Relaxed crystal structures

Ti36CS36 (P-6m2), no spin, relaxed in r2SCAN:
{"group": "P-6m2", "cell": {"a": 9.933, "c": 12.665}, "sites": [["C", "1a", 0, 0, 0], ["S", "3j", 0.1306, 0.8694, 0], ["S", "3j", 0.444, 0.556, 0], ["S", "3j", 0.7785, 0.2215, 0], ["S", "3k", 0.1098, 0.8902, 0.5], ["S", "3k", 0.4462, 0.5538, 0.5], ["S", "3k", 0.7779, 0.2221, 0.5], ["S", "2g", 0, 0, 0.2501], ["S", "2h", "1/3", "2/3", 0.2595], ["S", "2i", "2/3", "1/3", 0.2472], ["S", "12o", 0.3328, 0.0003, 0.2489], ["Ti", "6n", 0.23, 0.77, 0.1283], ["Ti", "6n", 0.555, 0.445, 0.1238], ["Ti", "6n", 0.8983, 0.1017, 0.1118], ["Ti", "6n", 0.2194, 0.7806, 0.3763], ["Ti", "6n", 0.557, 0.443, 0.374], ["Ti", "6n", 0.8891, 0.1109, 0.3736]]}
